Relaxed structures from a DFT study of atomic H adsorbed on Si-terminated TiSi(210) (axes b < c < a)

They can include metastable forms and reference structures, such as a clean host or a free molecule. Learned potentials proposed many of the starting structures, and made any amorphous part.

A slab (HSi32Ti32), relaxed in rev-vdW-DF2 with the first 36 atoms held:
65
Lattice="10.9641 0 0 -4.5495 8.8918 0 0 0 22.5" pbc="T T F"
Si -0.157 1.901 6
Si 4.657 3.206 6
Si -2.432 6.347 6
Si 2.382 7.652 6
Ti 2.087 3.151 6.142
Ti 6.984 4.295 6.142
Ti -0.188 7.597 6.142
Ti 4.709 8.741 6.142
Ti 1.447 0.019 6.636
Ti 6.344 1.162 6.636
Ti -0.828 4.465 6.636
Ti 4.069 5.608 6.636
Si 3.774 1.107 6.778
Si 8.588 2.413 6.778
Si 1.499 5.553 6.778
Si 6.313 6.859 6.778
Si 8.401 0.67 8.426
Si 2.251 1.975 8.426
Si 6.126 5.116 8.426
Si -0.024 6.421 8.426
Ti -0.319 1.92 8.568
Ti 4.578 3.064 8.568
Ti -2.594 6.366 8.568
Ti 2.303 7.51 8.568
Ti 7.73 3.234 9.062
Ti 1.663 4.377 9.062
Ti 5.455 7.68 9.062
Ti -0.612 8.823 9.062
Si 6.182 1.181 9.204
Si -0.907 4.322 9.204
Si 3.907 5.627 9.204
Si -3.182 8.768 9.204
Si -0.155 0.744 10.852
Si 3.72 3.885 10.852
Si -2.43 5.19 10.852
Si 1.445 8.331 10.852
Ti 2.171 1.821 11.039
Ti 5.955 5.13 11.034
Ti -0.101 6.265 11.039
Ti 8.223 0.683 11.053
Ti 5.319 2.002 11.503
Ti -0.752 3.143 11.506
Ti 3.045 6.445 11.513
Ti -3.016 7.59 11.507
Si 7.622 3.133 11.633
Si 1.517 4.343 11.624
Si 5.361 7.563 11.605
Si -0.753 8.796 11.623
Ti -0.212 0.622 13.349
Ti 3.579 3.925 13.35
Ti -2.485 5.079 13.355
Ti 1.317 8.394 13.387
Si 1.299 2.724 13.521
Si 6.185 3.919 13.525
Si -0.968 7.172 13.521
Si 3.956 8.322 13.475
Ti 2.923 0.819 13.764
Ti 7.833 1.871 13.765
Ti 0.655 5.266 13.764
Ti 5.589 6.343 13.765
Si 5.172 1.884 14.163
Si -0.953 3.171 14.182
Si 2.965 6.27 14.192
Si -3.213 7.622 14.182
H 7.194 0.261 14.505

A slab (HSi32Ti32), relaxed in rev-vdW-DF2 with the first 36 atoms held:
65
Lattice="10.9641 0 0 -4.5495 8.8918 0 0 0 22.5" pbc="T T F"
Si -0.157 1.901 6
Si 4.657 3.206 6
Si -2.432 6.347 6
Si 2.382 7.652 6
Ti 2.087 3.151 6.142
Ti 6.984 4.295 6.142
Ti -0.188 7.597 6.142
Ti 4.709 8.741 6.142
Ti 1.447 0.019 6.636
Ti 6.344 1.162 6.636
Ti -0.828 4.465 6.636
Ti 4.069 5.608 6.636
Si 3.774 1.107 6.778
Si 8.588 2.413 6.778
Si 1.499 5.553 6.778
Si 6.313 6.859 6.778
Si 8.401 0.67 8.426
Si 2.251 1.975 8.426
Si 6.126 5.116 8.426
Si -0.024 6.421 8.426
Ti -0.319 1.92 8.568
Ti 4.578 3.064 8.568
Ti -2.594 6.366 8.568
Ti 2.303 7.51 8.568
Ti 7.73 3.234 9.062
Ti 1.663 4.377 9.062
Ti 5.455 7.68 9.062
Ti -0.612 8.823 9.062
Si 6.182 1.181 9.204
Si -0.907 4.322 9.204
Si 3.907 5.627 9.204
Si -3.182 8.768 9.204
Si -0.155 0.744 10.852
Si 3.72 3.885 10.852
Si -2.43 5.19 10.852
Si 1.445 8.331 10.852
Ti 8.23 0.693 11.041
Ti 2.171 1.825 11.041
Ti 5.958 5.147 11.045
Ti -0.108 6.269 11.047
Ti 5.314 1.985 11.493
Ti -0.749 3.136 11.501
Ti 3.044 6.445 11.507
Ti -3.026 7.59 11.51
Si 7.618 3.137 11.616
Si 1.516 4.347 11.625
Si 5.347 7.584 11.643
Si -0.758 8.787 11.627
Ti -0.235 0.655 13.348
Ti 3.586 3.919 13.353
Si 6.143 3.878 13.447
Ti -2.538 5.095 13.372
Ti 1.316 8.36 13.357
Si 1.298 2.735 13.529
Si -0.97 7.178 13.548
Si 3.9 8.374 13.534
Ti 2.954 0.854 13.763
Ti 7.864 1.912 13.767
Ti 0.673 5.28 13.771
Ti 5.644 6.35 13.794
Si 5.248 1.836 14.195
Si -0.95 3.212 14.175
Si 2.976 6.288 14.184
Si -3.196 7.738 14.16
H 6.995 5.332 14.572

A slab (HSi32Ti32), relaxed in rev-vdW-DF2 with the first 36 atoms held:
65
Lattice="10.9641 0 0 -4.5495 8.8918 0 0 0 22.5" pbc="T T F"
Si -0.157 1.901 6
Si 4.657 3.206 6
Si -2.432 6.347 6
Si 2.382 7.652 6
Ti 2.087 3.151 6.142
Ti 6.984 4.295 6.142
Ti -0.188 7.597 6.142
Ti 4.709 8.741 6.142
Ti 1.447 0.019 6.636
Ti 6.344 1.162 6.636
Ti -0.828 4.465 6.636
Ti 4.069 5.608 6.636
Si 3.774 1.107 6.778
Si 8.588 2.413 6.778
Si 1.499 5.553 6.778
Si 6.313 6.859 6.778
Si 8.401 0.67 8.426
Si 2.251 1.975 8.426
Si 6.126 5.116 8.426
Si -0.024 6.421 8.426
Ti -0.319 1.92 8.568
Ti 4.578 3.064 8.568
Ti -2.594 6.366 8.568
Ti 2.303 7.51 8.568
Ti 7.73 3.234 9.062
Ti 1.663 4.377 9.062
Ti 5.455 7.68 9.062
Ti -0.612 8.823 9.062
Si 6.182 1.181 9.204
Si -0.907 4.322 9.204
Si 3.907 5.627 9.204
Si -3.182 8.768 9.204
Si -0.155 0.744 10.852
Si 3.72 3.885 10.852
Si -2.43 5.19 10.852
Si 1.445 8.331 10.852
Ti 8.231 0.702 11.041
Ti 2.171 1.818 11.043
Ti 5.954 5.142 11.041
Ti -0.101 6.269 11.041
Ti 5.315 1.996 11.506
Ti -0.752 3.14 11.506
Ti 3.043 6.44 11.505
Ti -3.021 7.583 11.503
Si 7.615 3.138 11.634
Si 1.516 4.342 11.629
Si 5.345 7.584 11.62
Si -0.756 8.788 11.627
Ti -0.238 0.631 13.358
Ti 3.591 3.911 13.357
Ti -2.521 5.093 13.352
Ti 1.314 8.361 13.352
Si 1.317 2.72 13.536
Si 6.173 3.919 13.527
Si -0.969 7.171 13.531
Si 3.889 8.345 13.485
Ti 2.952 0.826 13.774
Ti 7.909 1.915 13.786
Ti 0.696 5.295 13.774
Ti 5.601 6.358 13.767
Si -0.925 3.316 14.14
Si 5.253 1.833 14.184
Si 2.981 6.279 14.189
Si -3.213 7.649 14.182
H 9.634 1.66 14.632

A slab (HSi32Ti32), relaxed in rev-vdW-DF2 with the first 36 atoms held:
65
Lattice="10.9641 0 0 -4.5495 8.8918 0 0 0 22.5" pbc="T T F"
Si -0.157 1.901 6
Si 4.657 3.206 6
Si -2.432 6.347 6
Si 2.382 7.652 6
Ti 2.087 3.151 6.142
Ti 6.984 4.295 6.142
Ti -0.188 7.597 6.142
Ti 4.709 8.741 6.142
Ti 1.447 0.019 6.636
Ti 6.344 1.162 6.636
Ti -0.828 4.465 6.636
Ti 4.069 5.608 6.636
Si 3.774 1.107 6.778
Si 8.588 2.413 6.778
Si 1.499 5.553 6.778
Si 6.313 6.859 6.778
Si 8.401 0.67 8.426
Si 2.251 1.975 8.426
Si 6.126 5.116 8.426
Si -0.024 6.421 8.426
Ti -0.319 1.92 8.568
Ti 4.578 3.064 8.568
Ti -2.594 6.366 8.568
Ti 2.303 7.51 8.568
Ti 7.73 3.234 9.062
Ti 1.663 4.377 9.062
Ti 5.455 7.68 9.062
Ti -0.612 8.823 9.062
Si 6.182 1.181 9.204
Si -0.907 4.322 9.204
Si 3.907 5.627 9.204
Si -3.182 8.768 9.204
Si -0.155 0.744 10.852
Si 3.72 3.885 10.852
Si -2.43 5.19 10.852
Si 1.445 8.331 10.852
Ti 8.228 0.701 11.027
Ti 2.175 1.816 11.039
Ti 5.953 5.139 11.033
Ti -0.099 6.263 11.042
Ti 5.313 1.998 11.505
Ti -0.754 3.139 11.511
Ti 3.051 6.436 11.525
Ti -3.021 7.587 11.503
Si 7.615 3.138 11.626
Si 1.518 4.335 11.633
Si 5.351 7.574 11.622
Si -0.754 8.781 11.628
Ti -0.218 0.617 13.348
Ti 3.576 3.861 13.34
Ti -2.495 5.064 13.357
Ti 1.306 8.352 13.361
Si 3.885 8.391 13.432
Si 1.293 2.702 13.527
Si 6.164 3.917 13.513
Si -0.974 7.155 13.532
Ti 2.93 0.809 13.77
Ti 7.851 1.906 13.773
Ti 0.642 5.236 13.788
Ti 5.548 6.346 13.795
Si 5.227 1.823 14.178
Si -0.949 3.168 14.187
Si 2.914 6.283 14.187
Si -3.226 7.605 14.183
H 4.166 6.282 15.205

A slab (HSi32Ti32), relaxed in rev-vdW-DF2 with the first 36 atoms held:
65
Lattice="10.9641 0 0 -4.5495 8.8918 0 0 0 22.5" pbc="T T F"
Si -0.157 1.901 6
Si 4.657 3.206 6
Si -2.432 6.347 6
Si 2.382 7.652 6
Ti 2.087 3.151 6.142
Ti 6.984 4.295 6.142
Ti -0.188 7.597 6.142
Ti 4.709 8.741 6.142
Ti 1.447 0.019 6.636
Ti 6.344 1.162 6.636
Ti -0.828 4.465 6.636
Ti 4.069 5.608 6.636
Si 3.774 1.107 6.778
Si 8.588 2.413 6.778
Si 1.499 5.553 6.778
Si 6.313 6.859 6.778
Si 8.401 0.67 8.426
Si 2.251 1.975 8.426
Si 6.126 5.116 8.426
Si -0.024 6.421 8.426
Ti -0.319 1.92 8.568
Ti 4.578 3.064 8.568
Ti -2.594 6.366 8.568
Ti 2.303 7.51 8.568
Ti 7.73 3.234 9.062
Ti 1.663 4.377 9.062
Ti 5.455 7.68 9.062
Ti -0.612 8.823 9.062
Si 6.182 1.181 9.204
Si -0.907 4.322 9.204
Si 3.907 5.627 9.204
Si -3.182 8.768 9.204
Si -0.155 0.744 10.852
Si 3.72 3.885 10.852
Si -2.43 5.19 10.852
Si 1.445 8.331 10.852
Ti 8.225 0.689 11.042
Ti 2.185 1.794 11.044
Ti 5.953 5.137 11.041
Ti -0.085 6.251 11.06
Ti 5.311 1.988 11.511
Ti -0.759 3.135 11.506
Ti 3.026 6.42 11.532
Ti -3.031 7.582 11.511
Si 7.614 3.132 11.628
Si 1.523 4.269 11.615
Si 5.334 7.577 11.629
Si -0.752 8.76 11.641
H 1.227 6.567 12.472
Ti -0.23 0.619 13.355
Ti 3.582 3.896 13.354
Ti -2.491 5.063 13.356
Ti 1.302 8.324 13.359
Si 1.299 2.701 13.541
Si 6.174 3.901 13.524
Si 3.891 8.34 13.535
Si -1.002 7.165 13.597
Ti 2.935 0.808 13.783
Ti 7.862 1.888 13.768
Ti 0.692 5.266 13.751
Ti 5.589 6.333 13.766
Si 5.235 1.816 14.185
Si -0.943 3.172 14.179
Si -3.234 7.624 14.201
Si 2.999 6.246 14.259
